Relaxed crystal structures

MgZr4Co2In4 (P2/m), relaxed in r2SCAN:
{"group": "P2/m", "cell": {"a": 7.592, "b": 3.27, "c": 9.023, "beta": 92.75}, "sites": [["Mg", "1a", 0, 0, 0], ["Zr", "2n", 0.2949, 0.5, 0.5628], ["Zr", "2n", 0.328, 0.5, 0.1583], ["Co", "2m", 0.4296, 0, 0.3671], ["In", "2m", 0.0464, 0, 0.3275], ["In", "2m", 0.3328, 0, 0.8613]]}

Zr4Co2In4Ga (P2/m), relaxed in r2SCAN:
{"group": "P2/m", "cell": {"a": 7.35, "b": 3.259, "c": 9.083, "beta": 95.95}, "sites": [["Zr", "2m", 0.2936, 0, 0.5591], ["Zr", "2m", 0.3077, 0, 0.1472], ["Co", "2n", 0.4239, 0.5, 0.3635], ["In", "2n", 0.0382, 0.5, 0.3234], ["In", "2n", 0.3374, 0.5, 0.8565], ["Ga", "1b", 0, 0.5, 0]]}

Zr4Co2In4Pb (P2/m), relaxed in r2SCAN:
{"group": "P2/m", "cell": {"a": 7.513, "b": 3.276, "c": 9.255, "beta": 94.91}, "sites": [["Zr", "2m", 0.2967, 0, 0.5609], ["Zr", "2m", 0.3161, 0, 0.1526], ["Co", "2n", 0.4248, 0.5, 0.3677], ["In", "2n", 0.0425, 0.5, 0.336], ["In", "2n", 0.346, 0.5, 0.8529], ["Pb", "1b", 0, 0.5, 0]]}

MgZr4Co2In4 (P2/m), no spin, relaxed in r2SCAN:
{"group": "P2/m", "cell": {"a": 7.598, "b": 3.288, "c": 8.927, "beta": 92.62}, "sites": [["Mg", "1a", 0, 0, 0], ["Zr", "2n", 0.2964, 0.5, 0.561], ["Zr", "2n", 0.3292, 0.5, 0.1629], ["Co", "2m", 0.4249, 0, 0.3679], ["In", "2m", 0.0452, 0, 0.3287], ["In", "2m", 0.3339, 0, 0.8615]]}

Zr4Co2In4Sb (P2/m), relaxed in r2SCAN:
{"group": "P2/m", "cell": {"a": 7.393, "b": 3.296, "c": 9.271, "beta": 96.06}, "sites": [["Zr", "2m", 0.2957, 0, 0.5597], ["Zr", "2m", 0.3092, 0, 0.1497], ["Co", "2n", 0.4218, 0.5, 0.3663], ["In", "2n", 0.0385, 0.5, 0.3352], ["In", "2n", 0.3468, 0.5, 0.8504], ["Sb", "1b", 0, 0.5, 0]]}
